Relaxed structures from a DFT study of Si in place of Hf at the 180° domain wall on (010) in polar orthorhombic (Pca21) HfO2

They can include metastable forms and reference structures, such as a clean host or a free molecule. Learned potentials proposed many of the starting structures, and made any amorphous part.

The defect with the wall at one place (Hf71O144Si), relaxed in r2SCAN+rVV10:
216
Lattice="5.0761 5.1789 0 -5.0761 5.1789 0 -0.0003 0.0001 44.8924" pbc="T T T"
O -1.284 1.535 0.002
O 1.264 3.757 0.011
O -1.284 6.714 0.002
O 1.264 8.936 0.011
Hf 0.076 2.496 1.196
Hf -2.477 5.261 1.191
Hf 2.6 5.261 1.191
Hf 0.076 7.675 1.196
O 1.812 1.854 2.207
O -0.719 5.872 2.199
O 4.357 5.872 2.199
O 1.812 7.032 2.207
O -0.805 3.317 2.804
O -3.338 4.407 2.803
O 1.738 4.407 2.803
O -0.805 8.496 2.804
Hf -0.003 5.005 3.844
Hf -0.003 10.183 3.844
Hf -2.539 2.716 3.851
Hf 2.537 2.716 3.851
O -1.252 1.358 4.815
O -3.788 6.351 4.814
O 1.288 6.351 4.814
O -1.252 6.537 4.815
O 1.289 3.773 5.207
O -1.247 3.935 5.206
O 3.829 3.935 5.206
O 1.289 8.952 5.207
Hf 0.023 2.39 6.167
Hf -2.516 5.308 6.17
Hf 2.56 5.308 6.17
Hf 0.023 7.569 6.167
O -0.668 5.818 7.142
O 4.408 5.818 7.142
O -3.21 7.052 7.142
O 1.867 7.052 7.142
O -0.671 3.228 7.865
O -3.206 4.456 7.866
O 1.87 4.456 7.866
O -0.671 8.407 7.865
Hf -2.508 2.711 8.839
Hf 2.568 2.711 8.839
Hf 0.028 4.965 8.835
Hf 0.029 10.144 8.835
O -1.234 1.315 9.784
O -3.77 6.352 9.783
O 1.306 6.352 9.782
O -1.234 6.494 9.783
O 1.305 3.764 10.204
O -1.231 3.901 10.205
O 1.305 8.943 10.204
O -1.231 9.081 10.205
Hf 0.039 2.363 11.144
Hf -2.5 5.293 11.147
Hf 2.576 5.293 11.147
Hf 0.039 7.543 11.143
O -0.642 5.793 12.115
O 4.432 5.794 12.117
O -3.184 7.034 12.118
O 1.891 7.035 12.117
O -0.638 3.201 12.85
O -3.173 4.439 12.85
O 1.902 4.44 12.85
O -0.64 8.381 12.849
Hf -2.483 2.689 13.818
Hf 2.594 2.691 13.817
Hf 0.054 4.943 13.813
Hf 0.054 10.121 13.815
O -1.208 1.293 14.768
O -3.747 6.331 14.764
O 1.331 6.33 14.761
O -1.209 6.473 14.759
O 1.329 3.741 15.182
O -1.205 3.879 15.183
O 1.329 8.918 15.179
O -1.206 9.063 15.185
Hf 0.064 2.346 16.122
Hf -2.473 5.271 16.124
Hf 2.594 5.271 16.127
Hf 0.062 7.52 16.126
O -0.624 5.771 17.095
O 4.426 5.794 17.123
O -3.172 7.003 17.102
O 1.902 7.006 17.108
O -0.609 3.179 17.831
O -3.155 4.4 17.809
O 1.926 4.412 17.824
O -0.63 8.366 17.818
Hf -2.43 2.656 18.794
Hf 2.61 2.664 18.798
Hf 0.089 4.932 18.801
Hf 0.091 10.095 18.778
O -3.719 6.282 19.732
O -1.166 6.478 19.744
O 1.381 6.288 19.767
O -1.157 1.293 19.852
O 1.347 3.701 20.149
O -1.181 3.904 20.149
O 1.359 8.861 20.107
O -1.171 9.069 20.161
Hf -2.492 5.243 21.093
Hf 2.651 5.244 21.133
Hf 0.082 7.539 21.102
Hf 0.089 2.337 21.175
O -3.17 7.015 22.027
O 1.827 6.929 22.131
O -0.79 5.901 22.167
O 4.44 5.753 22.369
O -0.767 3.242 22.724
O -3.421 4.424 22.673
O 1.784 4.382 22.697
O -0.586 8.439 22.796
Si 0.184 9.972 23.607
Hf 2.618 2.69 23.682
Hf 0.097 5.012 23.7
Hf -2.497 2.664 23.755
O -4.083 6.079 24.559
O 3.883 4.34 24.754
O 1.164 8.838 24.842
O 1.266 3.582 24.946
O -1.366 4.234 24.878
O 1.101 6.322 24.88
O -1.524 6.748 25.071
O -1.542 1.639 25.192
Hf -2.789 5.219 26.039
Hf 2.474 5.187 26.059
Hf -0.169 7.946 26.113
Hf -0.226 2.829 26.173
O 3.207 3.463 27.079
O 0.659 4.577 27.092
O 0.61 9.719 27.084
O -1.914 3.506 27.164
O 0.798 1.879 27.602
O -1.812 6.05 27.676
O 3.262 6.042 27.733
O 0.733 7.13 27.704
Hf -0.071 0.237 28.74
Hf -0.081 5.426 28.719
Hf -2.587 7.706 28.717
Hf 2.465 7.71 28.762
O 1.187 3.873 29.689
O -1.344 4.074 29.728
O 3.731 4.063 29.701
O 1.184 9.066 29.709
O 1.19 1.309 30.064
O -1.343 1.467 30.112
O 1.183 6.476 30.099
O -1.356 6.655 30.093
Hf -0.069 2.845 31.061
Hf -2.616 5.111 31.059
Hf 2.461 5.099 31.054
Hf -0.076 8.013 31.065
O -1.913 3.358 32.037
O 3.164 3.353 32.032
O -4.45 4.585 32.029
O 0.635 4.58 32.035
O 0.645 1.985 32.748
O -1.892 5.939 32.752
O 3.175 5.935 32.754
O 0.636 7.17 32.759
Hf -0.055 0.244 33.728
Hf -0.051 5.422 33.731
Hf -2.589 7.675 33.727
Hf 2.486 7.675 33.725
O 1.217 3.883 34.675
O -1.318 4.026 34.676
O 3.757 4.025 34.675
O 1.217 9.064 34.673
O 1.218 1.292 35.091
O -1.321 1.437 35.093
O 1.218 6.47 35.095
O -1.322 6.615 35.094
Hf -0.043 2.821 36.04
Hf -2.583 5.078 36.035
Hf 2.494 5.077 36.036
Hf -0.042 8 36.039
O -1.883 3.333 37.013
O 3.193 3.333 37.013
O -4.418 4.558 37.014
O 0.659 4.558 37.014
O 0.654 1.969 37.736
O -1.882 5.914 37.736
O 3.195 5.914 37.735
O 0.653 7.148 37.736
Hf -0.039 0.218 38.708
Hf -0.039 5.397 38.707
Hf -2.576 7.657 38.704
Hf 2.5 7.658 38.704
O 1.232 3.851 39.673
O -1.304 4.014 39.672
O 3.772 4.014 39.672
O 1.232 9.03 39.673
O -1.305 1.437 40.063
O -3.842 6.428 40.063
O 1.235 6.428 40.063
O -1.306 6.616 40.064
Hf -0.013 2.783 41.031
Hf -2.553 5.071 41.023
Hf 2.523 5.071 41.023
Hf -0.013 7.961 41.031
O -1.75 3.383 42.078
O -4.283 4.467 42.077
O 0.793 4.467 42.077
O -1.75 8.562 42.078
O 0.701 1.914 42.678
O -1.83 5.935 42.67
O 3.246 5.935 42.67
O 0.701 7.093 42.678
Hf -0.096 0.111 43.678
Hf 2.457 2.526 43.683
Hf -0.096 5.29 43.678
Hf 2.457 7.705 43.682
O -1.278 4.03 44.871
O 3.798 4.03 44.871
O -3.815 6.251 44.876
O 1.261 6.251 44.876
